Relaxed point defects in Y2Si2O7 (P21/c)

Each is one defect in a periodic cell, named by the atoms that it adds and removes. Nearby atoms may have rearranged, and its site needn't be the most stable one. Unless it was free, the lattice is the bulk crystal's, which may come from another functional.

One interstitial Ni atom (NiO56Si16Y16, charge +2, atomic moments summing to 1.9 μB), loosely relaxed in r2SCAN:
89
Lattice="-8.8136 0 -5.5542 0 -10.8518 0 -1.1763 0 11.1256" pbc="T T T"
O -8.788 -10.84 -5.533
O -7.577 -4.912 -4.747
O -8.431 -8.632 -4.106
O -5.822 -10.269 -3.475
Si -8.399 -4.17 -3.529
Y -6.206 -1.606 -3.31
O -6.192 -7.424 -2.95
O -7.367 -3.401 -2.55
Y -7.399 -9.224 -2.203
Si -5.058 -6.679 -2.06
O -7.805 -0.552 -2.032
O -3.926 -7.641 -1.407
O -5.118 -2.112 -1.404
O -8.748 -7.456 -1.124
O -5.79 -5.861 -0.842
Si -8.662 -1.206 -0.81
Si -3.933 -1.19 -0.801
Y -6.44 -3.696 -0.555
Y -1.768 -3.771 -0.478
O -6.382 -8.873 -0.226
O -1.71 -8.854 -0.235
O -4.589 -10.794 0.011
O -2.955 -1.982 0.22
O -7.683 -1.945 0.251
Y -2.882 -7.061 0.508
Y -7.21 -6.966 0.505
O -8.004 -4.856 0.644
Si -5.39 -9.642 0.818
Si -0.736 -9.634 0.811
O -3.36 -4.886 0.776
O -9 -8.652 1.418
O -4.287 -8.607 1.436
O -5.392 -3.219 1.37
O -0.721 -3.194 1.404
Si -8.888 -4.267 1.892
O -6.281 -10.308 2.021
O -1.618 -10.268 2.037
Si -4.253 -4.207 1.974
Y -6.776 -1.659 2.295
Y -2.107 -1.604 2.272
O -9.585 -5.687 2.431
O -6.776 -7.391 2.612
O -1.999 -7.361 2.607
O -5.041 -5.429 2.736
O -0.376 -5.287 2.943
O -7.949 -3.576 3.012
O -3.269 -3.435 3.004
Y -7.892 -9.253 3.326
Y -3.188 -9.181 3.336
O -8.391 -0.572 3.539
Si -5.737 -6.627 3.585
O -3.731 -0.496 3.602
Si -1.073 -6.557 3.655
O -9.295 -7.63 4.17
O -4.593 -7.63 4.155
O -5.704 -2.22 4.193
O -1.016 -2.157 4.157
Si -9.253 -1.217 4.78
Si -4.579 -1.217 4.81
O -6.48 -6.014 4.921
O -2.017 -5.997 4.921
Y -2.362 -3.736 5.014
Y -7.083 -3.798 5.088
O -7.051 -8.884 5.363
O -0.59 -10.785 5.471
O -2.317 -8.734 5.471
O -5.388 -0.089 5.675
O -8.25 -2.002 5.783
O -3.536 -1.962 5.807
Y -8.25 -7.08 6.111
Y -4.088 -6.92 6.155
O -4.003 -4.718 6.21
Ni -1.287 -7.16 6.331
Si -6.112 -9.689 6.416
Si -1.336 -9.697 6.382
O -1.278 -3.308 6.947
O -4.956 -8.727 7.033
O -6.067 -3.279 7.019
Si -4.843 -4.203 7.509
O -2.156 -10.362 7.604
Y -2.653 -1.7 7.845
O -2.576 -7.391 7.938
O -5.417 -5.676 8.033
O -3.884 -3.499 8.6
Y -3.768 -9.275 8.868
Si -1.594 -6.66 9.06
O -4.247 -0.567 9.077
O -1.589 -2.196 9.737
O -2.462 -5.933 10.213

One interstitial Ni atom (NiO56Si16Y16, charge +4, atomic moments summing to 1.8 μB), loosely relaxed in r2SCAN:
89
Lattice="-8.8136 0 -5.5542 0 -10.8518 0 -1.1763 0 11.1256" pbc="T T T"
O -7.633 -4.942 -4.777
O -8.468 -8.643 -4.102
O -5.815 -10.305 -3.506
Si -8.419 -4.197 -3.545
Y -6.215 -1.654 -3.309
O -6.251 -7.412 -2.963
O -7.384 -3.447 -2.556
Y -7.366 -9.277 -2.256
Si -5.08 -6.696 -2.094
O -7.818 -0.576 -2.007
O -3.966 -7.695 -1.467
O -5.139 -2.195 -1.417
O -8.884 -7.439 -1.014
O -5.772 -5.89 -0.837
Si -8.67 -1.261 -0.796
Si -3.993 -1.253 -0.779
Y -1.74 -3.862 -0.519
Y -6.481 -3.745 -0.543
O -6.425 -8.928 -0.262
O -1.763 -8.918 -0.231
O -4.717 -0.104 0.125
O -7.674 -2.008 0.243
O -2.958 -2.048 0.192
Y -2.944 -7.095 0.456
Y -7.131 -6.982 0.538
O -8.099 -4.966 0.75
Si -5.454 -9.686 0.809
Si -0.751 -9.664 0.801
O -3.323 -4.916 0.796
O -9.068 -8.634 1.331
O -5.34 -3.226 1.337
O -4.339 -8.643 1.38
O -0.744 -3.229 1.391
O -6.359 -10.252 2.046
O -1.632 -10.319 2.02
Si -4.251 -4.253 1.969
Si -8.872 -4.198 1.995
Y -2.117 -1.657 2.263
Y -6.695 -1.621 2.264
O -6.843 -7.416 2.642
O -2.035 -7.401 2.572
O -5.118 -5.47 2.655
O -0.394 -5.318 2.947
O -9.511 -5.34 2.971
O -3.284 -3.511 3.041
O -7.832 -3.416 2.953
Y -3.26 -9.224 3.279
Y -7.968 -9.27 3.35
O -8.388 -0.594 3.531
Si -5.766 -6.653 3.572
Si -1.144 -6.565 3.598
O -3.746 -0.54 3.555
O -9.39 -7.678 4.133
O -4.593 -7.632 4.12
O -1.015 -2.201 4.14
O -5.68 -2.24 4.209
Si -9.253 -1.23 4.768
Si -4.557 -1.224 4.807
O -2.077 -6.079 4.925
O -6.452 -6.033 4.936
Y -7.104 -3.826 5.05
Y -2.348 -3.738 5.07
O -7.07 -8.896 5.354
O -2.342 -8.846 5.421
O -9.944 -10.838 5.575
O -5.362 -0.072 5.635
O -0.603 -0.049 5.57
O -8.256 -2.025 5.773
O -3.501 -1.938 5.808
Ni -1.241 -7.302 6.064
Y -8.288 -7.095 6.08
Y -4.163 -6.879 6.134
O -4.013 -4.693 6.206
Si -1.38 -9.779 6.38
Si -6.106 -9.696 6.391
O -4.955 -8.731 7.021
O -6.091 -3.292 6.993
O -1.268 -3.28 6.974
Si -4.866 -4.201 7.505
O -2.167 -10.353 7.659
O -2.366 -7.171 7.651
Y -2.679 -1.719 7.872
O -5.431 -5.692 8.008
O -3.911 -3.497 8.602
Y -3.789 -9.3 8.865
Si -1.583 -6.588 9.028
O -4.311 -0.552 9.135
O -1.602 -2.208 9.747
O -2.649 -6.072 10.134

One interstitial Ni atom (NiO56Si16Y16), loosely relaxed in r2SCAN:
89
Lattice="-8.8136 0 -5.5542 0 -10.8518 0 -1.1763 0 11.1256" pbc="T T T"
O -8.808 -10.845 -5.548
O -8.406 -8.652 -4.165
Si -8.339 -4.22 -3.582
O -5.73 -10.317 -3.539
Y -6.198 -1.641 -3.273
O -6.158 -7.405 -3.014
O -9.062 -5.485 -2.846
O -7.357 -3.466 -2.533
Y -7.335 -9.228 -2.269
Si -5.154 -6.636 -1.999
O -7.815 -0.555 -2.018
O -8.706 -7.653 -1.417
O -4.022 -7.622 -1.38
O -5.089 -2.183 -1.385
O -6.005 -5.959 -0.778
O -1.275 -5.939 -0.751
Si -8.659 -1.205 -0.769
Si -3.948 -1.206 -0.772
Y -6.426 -3.767 -0.495
Y -1.774 -3.767 -0.497
O -6.459 -8.893 -0.227
O -1.748 -8.863 -0.225
O -4.693 -10.846 0.02
O -2.944 -1.969 0.249
O -7.625 -1.943 0.243
Y -2.947 -7.051 0.495
Y -7.613 -7.05 0.499
Si -5.45 -9.633 0.804
Si -0.746 -9.632 0.797
O -3.404 -4.858 0.752
O -7.939 -4.786 0.846
O -8.994 -8.669 1.399
O -4.303 -8.643 1.39
O -5.375 -3.198 1.414
O -0.686 -3.242 1.395
O -1.6 -10.297 2.028
Si -4.241 -4.201 2.003
Si -8.909 -4.133 1.998
O -6.291 -10.288 2.051
Y -6.758 -1.623 2.293
Y -2.04 -1.637 2.288
O -6.758 -7.394 2.549
O -2.034 -7.444 2.486
O -4.999 -5.417 2.783
O -3.224 -3.452 3.021
O -7.957 -3.432 3.099
Y -7.933 -9.206 3.288
Y -3.229 -9.215 3.294
Si -1.014 -6.689 3.484
O -3.672 -0.558 3.537
O -8.388 -0.549 3.547
Si -5.748 -6.637 3.566
O -4.608 -7.635 4.15
O -9.282 -7.588 4.171
O -5.673 -2.19 4.181
O -0.981 -2.201 4.184
O -1.951 -6.012 4.662
O -6.587 -5.992 4.819
Si -9.236 -1.209 4.786
Si -4.533 -1.198 4.775
Y -7.006 -3.792 5.086
Y -2.365 -3.754 5.085
O -7.061 -8.871 5.345
O -2.373 -8.867 5.35
O -5.295 -10.829 5.539
O -0.619 0.001 5.564
O -8.225 -1.971 5.802
O -3.535 -1.945 5.814
Y -3.636 -7.07 6.091
Y -8.23 -7.048 6.081
O -8.647 -4.849 6.305
O -4.05 -4.834 6.259
Si -6.058 -9.647 6.357
Si -1.352 -9.625 6.361
Ni -1.272 -5.935 6.376
O -4.922 -8.676 6.989
O -5.991 -3.203 6.995
O -1.211 -3.102 6.98
Si -4.836 -4.199 7.548
O -2.201 -10.274 7.607
Y -2.64 -1.601 7.854
O -2.692 -7.426 8.184
O -0.907 -5.46 8.218
O -5.556 -5.447 8.318
O -3.802 -3.464 8.558
Y -3.839 -9.228 8.877
Si -1.651 -6.65 9.144
O -4.267 -0.559 9.12
O -1.584 -2.183 9.753

One interstitial Ni atom (NiO56Si16Y16, charge -2), loosely relaxed in r2SCAN:
89
Lattice="-8.8136 0 -5.5542 0 -10.8518 0 -1.1763 0 11.1256" pbc="T T T"
O -7.541 -4.999 -4.593
O -8.455 -8.624 -4.125
O -5.805 -10.331 -3.559
Si -8.408 -4.223 -3.452
Y -6.193 -1.664 -3.323
O -6.165 -7.456 -3.03
O -7.384 -3.41 -2.493
Y -7.356 -9.214 -2.232
Si -5.133 -6.668 -2.055
O -7.827 -0.551 -2.111
O -4.02 -7.66 -1.41
O -8.708 -7.596 -1.394
O -5.066 -2.128 -1.445
O -1.478 -6.095 -0.862
O -5.944 -5.914 -0.857
Si -8.646 -1.184 -0.841
Si -3.913 -1.173 -0.809
Y -1.604 -3.865 -0.624
Y -6.384 -3.727 -0.484
O -6.457 -8.856 -0.23
O -1.793 -8.9 -0.182
O -4.692 -0.003 0.035
O -2.89 -1.961 0.174
O -7.585 -1.847 0.181
Y -2.957 -7.032 0.477
Y -7.655 -6.899 0.525
Si -5.463 -9.624 0.793
Si -0.769 -9.63 0.83
O -3.336 -4.841 0.753
O -7.833 -4.668 0.775
O -8.992 -8.666 1.317
O -4.307 -8.647 1.389
O -0.692 -3.265 1.381
O -5.273 -3.149 1.4
O -6.313 -10.265 2.036
Si -9.014 -4.338 2.047
Si -4.192 -4.205 1.996
O -1.612 -10.329 2.051
Y -6.763 -1.655 2.272
Y -2.099 -1.7 2.26
O -6.764 -7.384 2.524
O -2.065 -7.383 2.556
O -4.987 -5.448 2.711
O -7.857 -3.412 2.913
O -0.443 -5.282 3.027
O -3.197 -3.509 3.072
Y -7.98 -9.168 3.231
Y -3.259 -9.238 3.278
Si -5.754 -6.628 3.532
O -3.755 -0.591 3.525
Si -1.097 -6.658 3.63
O -8.366 -0.504 3.552
O -9.657 -4.776 3.76
O -4.641 -7.653 4.12
O -9.293 -7.528 4.143
O -5.743 -2.262 4.196
O -0.976 -2.194 4.156
O -6.582 -5.989 4.798
Si -4.579 -1.294 4.767
Si -9.261 -1.146 4.757
O -1.99 -6.13 4.911
Y -7.309 -3.843 4.969
Y -2.217 -3.85 5.153
O -7.053 -8.926 5.309
O -2.43 -8.878 5.326
O -0.618 -10.788 5.42
O -9.941 -10.772 5.584
O -5.331 -0.097 5.605
O -8.313 -1.981 5.778
O -3.526 -2.022 5.763
Y -8.241 -7.105 6.046
Y -3.768 -7.066 6.094
O -4.01 -4.826 6.199
Si -1.353 -9.617 6.292
Si -6.086 -9.712 6.354
Ni -1.307 -6.168 6.85
O -6.083 -3.303 6.909
O -4.94 -8.752 6.98
O -1.223 -3.113 7.017
Si -4.868 -4.229 7.453
O -2.146 -10.302 7.553
Y -2.674 -1.628 7.804
O -2.657 -7.365 8.018
O -5.506 -5.58 8.145
O -3.887 -3.472 8.512
Y -3.71 -9.149 8.847
Si -1.514 -6.389 9.031
O -4.263 -0.476 9.084
O -1.641 -2.048 9.715

One interstitial Ni atom (NiO56Si16Y16, charge -4), loosely relaxed in r2SCAN:
89
Lattice="-8.8136 0 -5.5542 0 -10.8518 0 -1.1763 0 11.1256" pbc="T T T"
O -8.404 -8.706 -4.09
Si -8.383 -4.262 -3.61
Y -6.186 -1.688 -3.283
O -6.141 -7.428 -2.925
O -4.37 -5.464 -2.705
O -7.352 -3.586 -2.563
O -7.813 -0.754 -2.176
Y -7.398 -9.335 -2.129
Si -5.158 -6.641 -1.892
O -8.644 -7.526 -1.389
O -5.116 -2.21 -1.368
O -3.975 -7.604 -1.31
Si -3.989 -1.196 -0.768
O -1.325 -5.954 -0.658
O -6.018 -5.915 -0.7
Si -8.71 -1.026 -0.732
Y -6.632 -3.708 -0.457
Y -1.806 -3.75 -0.486
O -8.641 -10.187 -0.422
O -6.297 -8.695 -0.252
O -1.717 -8.875 -0.205
O -4.821 -0.001 -0.02
O -2.991 -1.959 0.259
O -7.642 -1.819 0.297
Y -7.677 -7.112 0.558
Y -2.927 -7.126 0.611
Si -0.719 -9.674 0.802
Si -5.472 -9.598 0.818
O -8.118 -4.9 0.837
O -3.386 -4.933 0.762
O -9.054 -8.636 1.406
O -5.406 -3.327 1.387
O -0.697 -3.233 1.388
O -4.269 -8.735 1.479
O -6.517 -10.164 1.924
O -1.611 -10.375 1.962
Si -4.264 -4.304 1.989
Si -8.922 -4.199 2.082
Y -6.487 -1.52 2.345
Y -2.139 -1.666 2.42
O -2.067 -7.509 2.637
O -6.809 -7.44 2.628
O -0.375 -5.506 2.632
O -5.002 -5.545 2.756
O -4.378 -0.641 2.883
O -9.616 -5.392 2.966
O -3.248 -3.584 3.019
O -7.869 -3.417 3.028
Y -8.126 -9.251 3.255
Y -3.214 -9.456 3.435
Si -5.748 -6.727 3.619
Si -1.057 -6.657 3.579
O -8.288 -0.616 3.57
O -4.593 -7.694 4.212
O -0.874 -2.366 4.232
O -9.34 -7.61 4.287
O -5.566 -2.326 4.274
Si -4.337 -1.179 4.597
O -1.885 -5.931 4.792
Si -9.19 -1.235 4.777
O -6.558 -6.014 4.855
Y -6.985 -3.801 5.051
Y -2.433 -3.745 5.144
Ni -2.142 -0.931 5.086
O -5.282 -10.796 5.323
O -7.06 -8.87 5.341
O -2.247 -8.754 5.347
O -9.892 -10.799 5.509
O -8.222 -2.025 5.808
O -3.714 -2.088 6.048
Y -3.449 -7.113 6.071
Si -1.279 -9.859 6.182
Y -8.185 -7.11 6.162
Si -6.006 -9.695 6.278
O -8.692 -4.906 6.28
O -3.992 -4.935 6.376
O -4.855 -8.728 6.941
O -6.037 -3.343 7.019
O -1.316 -3.311 7.054
O -6.845 -10.383 7.517
Si -4.826 -4.244 7.607
O -2.05 -10.141 7.803
Y -2.552 -1.517 7.808
O -2.658 -7.28 8.182
O -3.829 -3.451 8.61
Y -3.754 -9.195 8.851
O -4.289 -0.516 9.149
Si -1.638 -6.593 9.236
O -1.561 -2.184 9.766

One interstitial Ni atom (NiO56Si16Y16, charge -3, atomic moments summing to 0.6 μB), loosely relaxed in r2SCAN:
89
Lattice="-8.8136 0 -5.5542 0 -10.8518 0 -1.1763 0 11.1256" pbc="T T T"
O -8.389 -8.718 -4.075
O -5.684 -10.379 -3.568
Si -8.393 -4.269 -3.613
Y -6.211 -1.691 -3.294
O -6.134 -7.442 -2.915
O -4.379 -5.463 -2.743
O -7.355 -3.581 -2.579
O -7.861 -0.748 -2.204
Y -7.381 -9.339 -2.107
Si -5.145 -6.642 -1.901
O -8.622 -7.54 -1.385
O -5.125 -2.201 -1.378
O -3.958 -7.592 -1.31
Si -3.989 -1.198 -0.774
Si -8.725 -1.026 -0.757
O -5.999 -5.911 -0.707
O -1.328 -5.947 -0.662
Y -1.819 -3.753 -0.522
Y -6.619 -3.723 -0.477
O -8.599 -10.204 -0.356
O -1.707 -8.857 -0.191
O -6.278 -8.704 -0.222
O -4.801 -0.021 0.023
O -2.984 -1.964 0.249
O -7.668 -1.844 0.267
Y -7.657 -7.107 0.565
Y -2.925 -7.109 0.612
Si -0.714 -9.665 0.811
Si -5.445 -9.6 0.841
O -8.145 -4.895 0.807
O -3.375 -4.906 0.794
O -9.036 -8.618 1.424
O -5.421 -3.313 1.39
O -0.707 -3.249 1.364
O -4.238 -8.739 1.496
O -1.613 -10.37 1.968
O -6.446 -10.189 1.981
Si -4.269 -4.273 2.006
Si -8.949 -4.201 2.056
Y -6.583 -1.546 2.291
Y -2.073 -1.672 2.371
O -2.038 -7.523 2.628
O -6.781 -7.434 2.628
O -0.38 -5.495 2.66
O -4.989 -5.514 2.792
O -9.623 -5.385 2.962
O -3.279 -3.514 3.045
O -7.903 -3.404 2.997
O -4.237 -0.683 3.046
Y -8.102 -9.237 3.268
Y -3.167 -9.416 3.435
Si -5.732 -6.717 3.631
Si -1.036 -6.68 3.581
O -8.304 -0.606 3.561
O -4.576 -7.691 4.218
O -0.899 -2.393 4.198
O -9.327 -7.601 4.293
O -5.726 -2.281 4.255
Si -4.518 -1.21 4.63
O -1.879 -5.976 4.794
Si -9.216 -1.227 4.76
O -6.558 -6.023 4.868
Y -7.068 -3.833 5.041
Y -2.358 -3.835 5.099
Ni -2.088 -0.922 5.169
O -5.274 -10.813 5.419
O -7.05 -8.885 5.357
O -2.232 -8.739 5.356
O -9.917 -10.804 5.511
O -3.658 -2.07 5.799
O -8.267 -2.032 5.799
Y -3.459 -7.112 6.095
Si -1.258 -9.832 6.195
Y -8.18 -7.123 6.175
Si -6.019 -9.68 6.334
O -8.707 -4.925 6.282
O -3.976 -4.922 6.349
O -4.856 -8.722 6.971
O -6.025 -3.32 6.963
O -1.35 -3.314 7.032
Si -4.837 -4.246 7.568
O -2.029 -10.154 7.795
Y -2.585 -1.524 7.782
O -2.646 -7.286 8.187
O -3.849 -3.424 8.562
Y -3.727 -9.19 8.871
O -4.296 -0.513 9.138
Si -1.631 -6.592 9.241
O -1.587 -2.167 9.725

One interstitial Ni atom (NiO56Si16Y16, charge -1, atomic moments summing to 0.9 μB), loosely relaxed in r2SCAN:
89
Lattice="-8.8136 0 -5.5542 0 -10.8518 0 -1.1763 0 11.1256" pbc="T T T"
O -7.513 -4.958 -4.646
O -8.438 -8.618 -4.141
O -5.781 -10.327 -3.561
Si -8.393 -4.217 -3.49
Y -6.193 -1.664 -3.313
O -6.164 -7.441 -3.008
O -7.383 -3.419 -2.502
Y -7.348 -9.227 -2.261
O -7.817 -0.557 -2.08
Si -5.131 -6.652 -2.037
O -8.696 -7.612 -1.389
O -3.999 -7.635 -1.41
O -5.1 -2.171 -1.42
O -1.446 -6.093 -0.816
O -5.954 -5.921 -0.821
Si -8.67 -1.188 -0.833
Si -3.943 -1.207 -0.799
Y -1.635 -3.854 -0.608
Y -6.488 -3.745 -0.466
O -6.429 -8.894 -0.245
O -1.774 -8.895 -0.201
O -4.713 -0.065 0.087
O -2.902 -1.991 0.168
O -7.647 -1.888 0.209
Y -7.579 -7.02 0.51
Y -2.947 -7.036 0.495
O -3.337 -4.847 0.746
Si -5.45 -9.651 0.806
Si -0.752 -9.625 0.817
O -8.094 -4.807 0.756
O -8.977 -8.685 1.328
O -4.294 -8.669 1.387
O -0.69 -3.255 1.372
O -5.332 -3.196 1.375
O -6.325 -10.255 2.05
O -1.594 -10.32 2.041
Si -4.21 -4.211 1.972
Si -9.059 -4.295 2.127
Y -2.093 -1.684 2.237
Y -6.748 -1.628 2.265
O -6.757 -7.402 2.536
O -2.054 -7.396 2.56
O -4.988 -5.457 2.698
O -7.847 -3.418 2.891
O -0.4 -5.318 2.958
O -3.23 -3.486 3.044
Y -7.976 -9.179 3.267
Y -3.234 -9.238 3.284
Si -5.746 -6.632 3.532
O -3.742 -0.581 3.509
O -8.363 -0.519 3.544
Si -1.066 -6.66 3.608
O -9.697 -4.767 3.714
O -4.62 -7.646 4.116
O -9.267 -7.5 4.147
O -0.993 -2.195 4.146
O -5.731 -2.232 4.186
O -6.56 -5.982 4.801
Si -4.567 -1.261 4.758
Si -9.255 -1.157 4.755
O -1.947 -6.085 4.881
Y -7.232 -3.818 4.981
Y -2.272 -3.81 5.109
O -7.038 -8.9 5.321
O -2.416 -8.847 5.344
O -0.646 -10.802 5.436
O -9.928 -10.776 5.578
O -5.301 -0.054 5.589
O -8.298 -1.987 5.773
O -3.527 -1.997 5.761
Y -8.218 -7.081 6.065
Y -3.764 -7.043 6.062
O -4.009 -4.817 6.21
Si -1.355 -9.617 6.304
Si -6.065 -9.688 6.358
Ni -1.256 -6.228 6.811
O -6.066 -3.278 6.907
O -4.923 -8.716 6.988
O -1.294 -3.173 7.027
Si -4.868 -4.217 7.467
O -2.161 -10.279 7.572
Y -2.701 -1.618 7.82
O -2.576 -7.257 7.999
O -5.523 -5.551 8.166
O -3.894 -3.455 8.524
Y -3.712 -9.143 8.851
Si -1.511 -6.385 9.077
O -4.305 -0.468 9.101
O -1.638 -2.054 9.709

One interstitial Ni atom (NiO56Si16Y16, charge +1, atomic moments summing to 1 μB), loosely relaxed in r2SCAN:
89
Lattice="-8.8136 0 -5.5542 0 -10.8518 0 -1.1763 0 11.1256" pbc="T T T"
O -8.404 -8.66 -4.134
Si -8.366 -4.205 -3.557
O -5.718 -10.314 -3.535
Y -6.166 -1.657 -3.288
O -6.125 -7.454 -3.018
O -9.093 -5.436 -2.776
O -7.357 -3.449 -2.537
Y -7.356 -9.228 -2.237
O -7.778 -0.58 -2.082
Si -5.131 -6.663 -2.009
O -8.692 -7.604 -1.351
O -3.995 -7.645 -1.379
O -5.091 -2.188 -1.389
O -5.971 -5.963 -0.791
O -1.317 -5.995 -0.752
Si -8.632 -1.186 -0.829
Si -3.947 -1.22 -0.765
Y -6.462 -3.781 -0.505
Y -1.779 -3.82 -0.463
O -6.438 -8.865 -0.219
O -1.746 -8.873 -0.185
O -9.27 -10.727 -0.087
O -4.683 -10.835 0
O -0.026 -0.025 0.05
O -7.663 -1.966 0.21
O -2.963 -2.007 0.254
Y -2.938 -7.051 0.539
Y -7.575 -7.036 0.523
O -8.09 -4.863 0.748
Si -5.446 -9.64 0.807
Si -0.742 -9.639 0.836
O -3.408 -4.873 0.799
O -4.304 -8.651 1.414
O -8.952 -8.601 1.432
O -5.42 -3.225 1.396
O -0.707 -3.226 1.413
O -6.32 -10.304 2.025
Si -8.965 -4.233 1.982
Si -4.268 -4.188 2.019
O -1.596 -10.276 2.079
Y -6.826 -1.641 2.248
Y -2.051 -1.613 2.251
O -6.719 -7.387 2.581
O -2.042 -7.395 2.574
O -5.007 -5.382 2.852
O -7.981 -3.461 3.014
O -3.26 -3.401 3.025
Y -7.902 -9.196 3.311
Y -3.228 -9.193 3.287
O -3.771 -0.555 3.414
Si -5.736 -6.622 3.622
Si -1.03 -6.633 3.591
O -8.431 -0.537 3.551
O -5.72 -2.269 4.118
O -9.3 -7.625 4.189
O -4.58 -7.6 4.221
O -1.023 -2.126 4.184
Si -4.607 -1.24 4.628
O -1.888 -5.951 4.815
Si -9.247 -1.212 4.807
O -6.607 -5.994 4.86
Y -2.341 -3.768 5.026
Y -7.086 -3.815 5.051
O -2.276 -8.808 5.331
O -5.432 -10.846 5.397
O -7.078 -8.817 5.364
O -8.211 -1.967 5.796
O -3.56 -1.789 5.769
Y -8.279 -7.035 6.105
Y -3.493 -7.006 6.089
Ni -3.7 -10.553 6.334
Si -6.117 -9.643 6.343
Si -1.224 -9.575 6.31
O -8.702 -4.849 6.32
O -3.943 -4.813 6.284
O -4.797 -8.825 6.89
O -1.298 -3.239 6.94
O -5.98 -3.256 6.95
O -2.132 -10.313 7.499
Si -4.825 -4.23 7.538
Y -2.623 -1.711 7.919
O -2.651 -7.442 8.13
O -5.522 -5.516 8.257
O -0.911 -5.456 8.303
O -3.837 -3.481 8.591
Y -3.814 -9.218 8.947
Si -1.64 -6.655 9.137
O -4.214 -0.567 9.161
O -1.574 -2.22 9.785

One interstitial Ni atom (NiO56Si16Y16, charge +3, atomic moments summing to 1 μB), loosely relaxed in r2SCAN:
89
Lattice="-8.8136 0 -5.5542 0 -10.8518 0 -1.1763 0 11.1256" pbc="T T T"
O -7.6 -4.926 -4.762
O -8.457 -8.621 -4.101
O -5.799 -10.281 -3.498
Si -8.389 -4.178 -3.532
Y -6.198 -1.63 -3.301
O -6.234 -7.394 -2.96
O -7.359 -3.429 -2.539
Y -7.353 -9.269 -2.264
Si -5.068 -6.677 -2.087
O -7.792 -0.558 -2.002
O -3.952 -7.672 -1.457
O -5.112 -2.169 -1.405
O -8.867 -7.421 -1.002
O -5.769 -5.871 -0.837
Si -8.641 -1.244 -0.791
Si -3.952 -1.232 -0.772
Y -1.73 -3.818 -0.497
Y -6.448 -3.711 -0.519
O -6.412 -8.9 -0.264
O -1.752 -8.893 -0.226
O -9.384 -0.02 0.016
O -4.684 -0.062 0.106
O -2.928 -2.016 0.205
O -7.659 -1.991 0.256
Y -2.924 -7.069 0.465
Y -7.115 -6.956 0.547
O -8.084 -4.944 0.748
Si -5.439 -9.664 0.804
Si -0.748 -9.646 0.809
O -3.323 -4.897 0.781
O -9.05 -8.616 1.341
O -4.331 -8.616 1.386
O -5.344 -3.217 1.358
O -0.72 -3.216 1.411
O -1.617 -10.291 2.041
O -6.345 -10.239 2.035
Si -8.864 -4.177 1.99
Si -4.231 -4.228 1.969
Y -6.68 -1.615 2.286
Y -2.106 -1.639 2.258
O -6.818 -7.396 2.646
O -2.021 -7.374 2.587
O -5.071 -5.468 2.66
O -9.503 -5.339 2.939
O -0.359 -5.309 2.956
O -3.253 -3.495 3.036
O -7.836 -3.401 2.963
Y -3.244 -9.214 3.275
Y -7.94 -9.258 3.36
O -8.368 -0.567 3.547
Si -5.74 -6.632 3.577
Si -1.125 -6.543 3.61
O -3.734 -0.522 3.565
O -9.364 -7.659 4.134
O -4.579 -7.624 4.134
O -5.678 -2.215 4.217
O -0.998 -2.173 4.15
Si -9.234 -1.213 4.781
Si -4.556 -1.208 4.812
O -2.056 -6.054 4.936
O -6.432 -6.006 4.936
Y -7.088 -3.777 5.055
Y -2.349 -3.705 5.059
O -7.049 -8.869 5.361
O -2.32 -8.828 5.422
O -9.939 -10.821 5.583
O -5.336 -0.038 5.644
O -8.247 -2.002 5.798
O -3.497 -1.919 5.818
Ni -1.228 -7.284 6.077
Y -8.275 -7.078 6.079
Y -4.15 -6.86 6.139
O -3.993 -4.68 6.215
Si -1.359 -9.761 6.383
Si -6.089 -9.672 6.4
O -4.943 -8.701 7.034
O -6.07 -3.271 7.004
O -1.26 -3.263 6.963
Si -4.848 -4.182 7.511
O -2.151 -10.335 7.656
O -2.362 -7.169 7.667
Y -2.659 -1.7 7.886
O -5.419 -5.671 8.015
O -3.893 -3.482 8.606
Y -3.773 -9.291 8.878
Si -1.568 -6.573 9.037
O -4.294 -0.535 9.119
O -1.573 -2.195 9.746
O -2.623 -6.045 10.147
